SrCoO6Cl (P312)

SrCoO6Cl was modelled from SrRhO6I (P312; itself a constructed crystal) by replacing Rh by Co, then replacing I by Cl.

The geometry is from HSE06 (our DFT code, 420 eV cutoff) under symmetry constraints. Values from r2SCAN (our DFT code) and LDA+U (VASP; U = 5 eV on Co d) follow a separate relaxation.

Computing times, on virtual CPUs of a shared AMD EPYC server
Method | k-points | One run
HSE06 (our DFT code) | 5×5×4 | 1.8 min on 1 CPU
r2SCAN (our DFT code) | 5×5×4 | 27 s on 1 CPU
LDA+U (VASP) | 5×5×4 | not given
MS2 (VASP) | 5×5×4 | not given
mTASK (VASP) | 5×5×4 | not given
DD-RSH-CAM (our DFT code) | 3×3×3 | 45 s on 1 CPU
RPA@r2SCAN (VASP) | n/a | not given
One run is the wall time to compute the 9-atom cell from scratch, at fixed geometry with those k-points, plus any analysis of its bands, orbitals and charges, which differs between methods. One run of DD-RSH-CAM (our DFT code) leaves out the run for its permittivity. The RPA's time for a cell covers about twenty starts of its program, on the primitive cell and several k-meshes, which count as one run.

The properties listed below are for a state with no moment on Co.

data_SrCoO6Cl
_symmetry_space_group_name_H-M 'P312'
_symmetry_Int_Tables_number 149
_cell_length_a 4.714
_cell_length_b 4.714
_cell_length_c 5.367
_cell_angle_alpha 90
_cell_angle_beta 90
_cell_angle_gamma 120
loop_
_atom_site_label
_atom_site_fract_x
_atom_site_fract_y
_atom_site_fract_z
O1 0.6411 0.034 0.3218
Sr1 0 0 0
Co1 0.3333 0.6667 0.5
Cl1 0.6667 0.3333 0.5

Sr has 6 O at 2.48 Å; Co has 6 O at 1.87 Å; Cl has 6 O at 1.66 Å.

Band gap (eV): HSE06 gives 3.90, r2SCAN gives 1.73, LDA+U gives 1.77
Formation energy (eV/atom): HSE06 gives −0.731, r2SCAN gives −0.855
Volume per atom (Å³): HSE06 gives 11.47, r2SCAN gives 11.64, LDA+U gives 11.14
Mean static permittivity: LDA+U gives 10.2
Bulk modulus (GPa): LDA+U gives 137
Harmonic-mean electron mass (m_e): LDA+U gives 1.026

In HSE06 the gap is indirect. mTASK in the program VASP disagrees on the harmonic-mean electron mass, giving 1.871 m_e. The hybrid DD-RSH-CAM in our DFT code disagrees on the band gap, giving 5.98 eV.

At 0 K, HSE06 finds no imaginary vibration at the zone centre. The RPA's numerical error is about 5 meV per atom in a crystal with a clear gap and 15 in one without, or at times three times that, so it doesn't resolve smaller differences. Its formation energies count from magnetic elements whose own energies can be 0.1 to 0.2 eV per atom off. In RPA@r2SCAN (VASP), at the HSE06 geometry, this crystal's formation energy from the elements is −0.729 eV/atom.